Relaxed structures from a DFT study of atomic N adsorbed on Si-terminated ZrSi2(021) (axes c < a < b)

They can include metastable forms and reference structures, such as a clean host or a free molecule. Learned potentials proposed many of the starting structures, and made any amorphous part.

A slab (NSi36Zr18), relaxed in rev-vdW-DF2 with the first 30 atoms held:
55
Lattice="9.9472 0 0 -3.7619 9.2084 0 0 0 22.5" pbc="T T F"
Si 2.498 0.55 6
Si 4.559 3.619 6
Si 6.621 6.689 6
Si 7.399 1.712 6.352
Si -0.487 4.781 6.352
Si 1.575 7.851 6.352
Zr 9.669 0.187 7.045
Zr 1.783 3.256 7.045
Zr 3.845 6.326 7.045
Zr 4.782 1.242 7.301
Zr 6.844 4.311 7.301
Zr -1.041 7.381 7.301
Si -0.833 2.787 7.994
Si 1.229 5.856 7.994
Si 3.291 8.926 7.994
Si 2.007 0.879 8.345
Si 4.068 3.949 8.345
Si 6.13 7.018 8.345
Si 5.917 2.707 9.291
Si -1.969 5.777 9.291
Si 0.093 8.846 9.291
Si 8.756 0.8 9.642
Si 0.871 3.869 9.642
Si 2.932 6.939 9.642
Zr 3.141 2.345 10.335
Zr 5.202 5.414 10.335
Zr -2.683 8.484 10.335
Zr 6.14 0.33 10.591
Zr 8.202 3.4 10.591
Zr 0.316 6.469 10.591
Si 0.514 1.876 11.283
Si 2.579 4.949 11.251
Si 4.643 8.023 11.283
Si -2.493 6.117 11.649
Si -0.421 9.203 11.649
Si 5.404 3.051 11.676
Si 7.245 1.815 12.582
Si -0.675 4.873 12.591
Si 1.419 7.991 12.591
Si 2.273 2.919 13.008
Si 4.343 6.001 13.008
Si -3.591 9.093 13.011
Zr -1.289 7.547 13.61
Zr 4.539 1.375 13.653
Zr 6.628 4.486 13.653
Zr 1.694 5.544 13.835
Zr -0.396 2.515 13.881
Zr 3.707 8.624 13.881
Si 1.803 1.009 14.542
Si 3.892 4.067 14.514
Si 5.933 7.157 14.542
Si 7.016 1.969 14.913
Si -0.792 5.083 15.052
Si 1.181 8.018 15.052
N 0.088 6.622 15.152

A slab (NSi36Zr18), relaxed in rev-vdW-DF2 with the first 30 atoms held:
55
Lattice="9.9472 0 0 -3.7619 9.2084 0 0 0 22.5" pbc="T T F"
Si 2.498 0.55 6
Si 4.559 3.619 6
Si 6.621 6.689 6
Si 7.399 1.712 6.352
Si -0.487 4.781 6.352
Si 1.575 7.851 6.352
Zr 9.669 0.187 7.045
Zr 1.783 3.256 7.045
Zr 3.845 6.326 7.045
Zr 4.782 1.242 7.301
Zr 6.844 4.311 7.301
Zr -1.041 7.381 7.301
Si -0.833 2.787 7.994
Si 1.229 5.856 7.994
Si 3.291 8.926 7.994
Si 2.007 0.879 8.345
Si 4.068 3.949 8.345
Si 6.13 7.018 8.345
Si 5.917 2.707 9.291
Si -1.969 5.777 9.291
Si 0.093 8.846 9.291
Si 8.756 0.8 9.642
Si 0.871 3.869 9.642
Si 2.932 6.939 9.642
Zr 3.141 2.345 10.335
Zr 5.202 5.414 10.335
Zr -2.683 8.484 10.335
Zr 6.14 0.33 10.591
Zr 8.202 3.4 10.591
Zr 0.316 6.469 10.591
Si 0.529 1.872 11.316
Si 2.566 4.95 11.288
Si 4.635 8.03 11.288
Si 5.406 3.069 11.639
Si -2.497 6.113 11.639
Si -0.414 9.187 11.643
Si 7.228 1.841 12.594
Si -0.671 4.891 12.594
Si 1.4 7.968 12.613
Si 2.258 2.96 12.999
Si 4.294 6.024 12.997
Si -3.586 9.068 12.999
Zr 4.547 1.433 13.607
Zr 6.597 4.478 13.645
Zr -1.307 7.526 13.607
Zr -0.39 2.489 13.907
Zr 1.627 5.578 13.883
Zr 3.699 8.663 13.883
Si 3.872 4.134 14.523
Si 5.884 7.13 14.523
Si 1.865 0.975 14.681
Si 7.004 1.989 14.933
Si -0.892 5.042 14.934
N 3.289 0.018 15.038
Si 1.016 8.226 15.038

A slab (NSi36Zr18), relaxed in rev-vdW-DF2 with the first 30 atoms held:
55
Lattice="9.9472 0 0 -3.7619 9.2084 0 0 0 22.5" pbc="T T F"
Si 2.498 0.55 6
Si 4.559 3.619 6
Si 6.621 6.689 6
Si 7.399 1.712 6.352
Si -0.487 4.781 6.352
Si 1.575 7.851 6.352
Zr 9.669 0.187 7.045
Zr 1.783 3.256 7.045
Zr 3.845 6.326 7.045
Zr 4.782 1.242 7.301
Zr 6.844 4.311 7.301
Zr -1.041 7.381 7.301
Si -0.833 2.787 7.994
Si 1.229 5.856 7.994
Si 3.291 8.926 7.994
Si 2.007 0.879 8.345
Si 4.068 3.949 8.345
Si 6.13 7.018 8.345
Si 5.917 2.707 9.291
Si -1.969 5.777 9.291
Si 0.093 8.846 9.291
Si 8.756 0.8 9.642
Si 0.871 3.869 9.642
Si 2.932 6.939 9.642
Zr 3.141 2.345 10.335
Zr 5.202 5.414 10.335
Zr -2.683 8.484 10.335
Zr 6.14 0.33 10.591
Zr 8.202 3.4 10.591
Zr 0.316 6.469 10.591
Si 0.517 1.884 11.294
Si 2.575 4.948 11.294
Si 4.636 8.022 11.278
Si 5.412 3.038 11.652
Si -2.491 6.128 11.656
Si -0.404 9.188 11.652
Si 7.27 1.826 12.607
Si -0.704 4.927 12.618
Si 1.42 7.927 12.607
Si 2.293 2.914 12.942
Si 4.313 6.005 13.027
Si -3.566 9.084 13.027
Zr 4.579 1.378 13.616
Zr 6.6 4.458 13.617
Zr -1.269 7.551 13.617
Zr 3.718 8.638 13.912
Zr -0.296 2.611 14.003
Zr 1.594 5.426 14.002
Si 1.875 0.983 14.486
Si 3.923 4.031 14.486
Si 5.916 7.162 14.523
Si 7.065 2.007 14.939
Si 1.176 8.048 14.939
Si -1.04 5.154 15.097
N 0.402 4.184 15.272
